Relaxed structures: P63/mmc Mg(0001) on P-4m2 Si3Ge(112) [diamond structure (110)]

10 cells of Mg(0001) on 2 of Si3Ge(112), with [1-100] along [1-10]; the film is strained by +0.5% and −1.3% in the plane and +0.3% along its normal. The learned potential PET-MAD placed the film on the substrate, for up to three pairs of terminations. DFT then relaxed up to 6 Å on each side of the interface, with the rest of the substrate held and the rest of the film rigid, and the same atoms of each slab alone.

The interface (Ge24H8Mg50Si72), relaxed in r2SCAN+rVV10:
154
Lattice="5.4703 0 0 0 15.5087 0 0 0 50.4" pbc="T T F"
H 3.625 5.804 7.647
H 3.625 13.559 7.647
H 3.58 1.839 7.678
H 0.528 3.796 7.663
H 0.485 7.722 7.69
H 3.58 9.593 7.678
H 0.528 11.55 7.663
H 0.485 15.477 7.69
Si 2.723 1.865 8.904
Si 1.407 3.798 8.871
Ge 2.717 5.775 8.888
Si 1.353 7.719 8.906
Si 2.723 9.62 8.904
Si 1.407 11.552 8.871
Ge 2.717 13.53 8.888
Si 1.353 15.473 8.906
Si 4.115 1.853 10.791
Ge 0.006 3.818 10.799
Si 4.096 5.774 10.826
Si 5.467 7.686 10.819
Si 4.115 9.607 10.791
Ge 0.006 11.573 10.799
Si 4.096 13.529 10.826
Si 5.467 15.441 10.819
Ge 2.735 1.874 12.742
Si 2.737 5.747 12.747
Si 1.374 7.663 12.723
Ge 2.735 9.629 12.742
Si 2.737 13.502 12.747
Si 1.374 15.418 12.723
Si 1.366 3.836 12.766
Si 1.366 11.59 12.766
Si 4.103 1.885 14.699
Si 0 3.805 14.679
Si 4.103 5.724 14.66
Ge 0 7.682 14.679
Si 4.103 9.64 14.699
Si 0 11.559 14.679
Si 4.103 13.478 14.66
Ge 0 15.436 14.679
Si 2.735 1.875 16.618
Si 1.368 3.794 16.599
Ge 2.735 5.752 16.618
Si 1.368 7.71 16.637
Si 2.735 9.629 16.618
Si 1.368 11.549 16.599
Ge 2.735 13.507 16.618
Si 1.368 15.465 16.637
Si 4.103 1.865 18.537
Si 4.103 9.619 18.537
Ge 0 3.823 18.557
Si 4.103 5.781 18.576
Si 0 7.7 18.557
Ge 0 11.577 18.557
Si 4.103 13.535 18.576
Si 0 15.454 18.557
Ge 2.735 1.893 20.495
Si 1.368 3.851 20.514
Si 2.735 5.77 20.495
Si 1.368 7.69 20.476
Ge 2.735 9.648 20.495
Si 1.368 11.606 20.514
Si 2.735 13.525 20.495
Si 1.368 15.444 20.476
Si 0 3.841 22.434
Si 4.103 5.76 22.415
Ge 0 7.718 22.434
Si 0 11.595 22.434
Si 4.103 13.514 22.415
Ge 0 15.472 22.434
Si 4.103 1.922 22.453
Si 4.103 9.676 22.453
Si 2.735 1.911 24.372
Si 1.368 3.831 24.353
Ge 2.735 5.789 24.372
Si 1.368 7.746 24.391
Si 2.735 9.666 24.372
Si 1.368 11.585 24.353
Ge 2.735 13.543 24.372
Si 1.368 15.501 24.391
Si 4.11 1.885 26.295
Ge 0.016 3.841 26.31
Si 4.122 5.803 26.326
Si 5.469 7.721 26.307
Si 4.087 9.639 26.288
Ge 5.442 11.596 26.304
Si 4.088 13.557 26.327
Si 5.464 15.481 26.312
Si 1.466 3.869 28.211
Si 1.373 7.674 28.216
Ge 2.662 9.674 28.205
Si 2.649 13.523 28.193
Si 1.347 15.469 28.238
Ge 2.784 1.882 28.288
Si 2.801 5.798 28.271
Si 1.273 11.618 28.298
Si 0.191 3.858 30.144
Si 4.144 5.728 30.25
Ge 0.094 7.792 30.234
Si 3.95 9.652 30.193
Si 3.879 13.511 30.161
Si 4.17 1.971 30.282
Si 5.36 11.61 30.253
Ge 0.049 15.358 30.263
Mg 1.98 5.447 32.043
Mg 2.015 2.329 32.085
Mg 2.202 11.658 32.058
Mg 2.134 8.593 32.153
Mg 2.153 14.713 32.161
Mg 4.65 3.888 32.586
Mg 4.975 10.12 32.604
Mg 4.985 13.203 32.567
Mg 4.801 0.794 32.681
Mg 4.748 6.992 32.657
Mg 1.359 3.893 34.839
Mg 1.384 0.804 34.887
Mg 1.377 6.982 34.869
Mg 1.375 10.097 34.895
Mg 1.363 13.197 34.891
Mg 4.057 8.556 35.04
Mg 4.046 11.654 34.979
Mg 4.054 14.738 35.033
Mg 4.062 2.357 35.085
Mg 4.063 5.429 35.079
Mg 5.023 0.793 37.519
Mg 2.288 2.344 37.519
Mg 5.023 3.895 37.519
Mg 2.288 5.446 37.519
Mg 5.023 6.996 37.519
Mg 2.288 8.547 37.519
Mg 5.023 10.098 37.519
Mg 2.288 11.649 37.519
Mg 5.023 13.2 37.519
Mg 2.288 14.751 37.519
Mg 1.361 0.789 40.119
Mg 4.096 2.34 40.119
Mg 1.361 3.891 40.119
Mg 4.096 5.442 40.119
Mg 1.361 6.993 40.119
Mg 4.096 8.544 40.119
Mg 1.361 10.095 40.119
Mg 4.096 11.646 40.119
Mg 1.361 13.196 40.119
Mg 4.096 14.747 40.119
Mg 5.024 0.793 42.741
Mg 2.289 2.344 42.741
Mg 5.024 3.895 42.741
Mg 2.289 5.446 42.741
Mg 5.024 6.997 42.741
Mg 2.289 8.547 42.741
Mg 5.024 10.098 42.741
Mg 2.289 11.649 42.741
Mg 5.024 13.2 42.741
Mg 2.289 14.751 42.741

The strained slab of P63/mmc Mg(0001) alone (Mg50), relaxed in r2SCAN+rVV10:
50
Lattice="5.4703 0 0 0 15.5087 0 0 0 24" pbc="T T F"
Mg 4.988 0.786 6.781
Mg 2.251 2.337 6.781
Mg 4.986 3.888 6.784
Mg 2.25 5.437 6.784
Mg 4.985 6.989 6.78
Mg 2.251 8.54 6.783
Mg 4.987 10.092 6.783
Mg 2.253 11.643 6.782
Mg 4.984 13.191 6.785
Mg 2.251 14.743 6.784
Mg 1.317 0.79 9.405
Mg 4.049 2.34 9.402
Mg 1.315 3.891 9.405
Mg 4.05 5.443 9.403
Mg 1.316 6.992 9.403
Mg 4.049 8.543 9.402
Mg 1.313 10.095 9.404
Mg 4.049 11.644 9.405
Mg 1.318 13.197 9.403
Mg 4.054 14.746 9.403
Mg 4.988 0.786 11.998
Mg 2.252 2.337 11.998
Mg 4.988 3.888 11.998
Mg 2.252 5.439 11.998
Mg 4.988 6.989 11.998
Mg 2.252 8.54 11.998
Mg 4.988 10.091 11.998
Mg 2.252 11.642 11.998
Mg 4.988 13.193 11.998
Mg 2.252 14.744 11.998
Mg 1.325 0.783 14.598
Mg 4.06 2.333 14.598
Mg 1.325 3.884 14.598
Mg 4.06 5.435 14.598
Mg 1.325 6.986 14.598
Mg 4.06 8.537 14.598
Mg 1.325 10.088 14.598
Mg 4.06 11.639 14.598
Mg 1.325 13.189 14.598
Mg 4.06 14.74 14.598
Mg 4.988 0.786 17.22
Mg 2.253 2.337 17.22
Mg 4.988 3.888 17.22
Mg 2.253 5.439 17.22
Mg 4.988 6.99 17.22
Mg 2.253 8.541 17.22
Mg 4.988 10.092 17.22
Mg 2.253 11.642 17.22
Mg 4.988 13.193 17.22
Mg 2.253 14.744 17.22
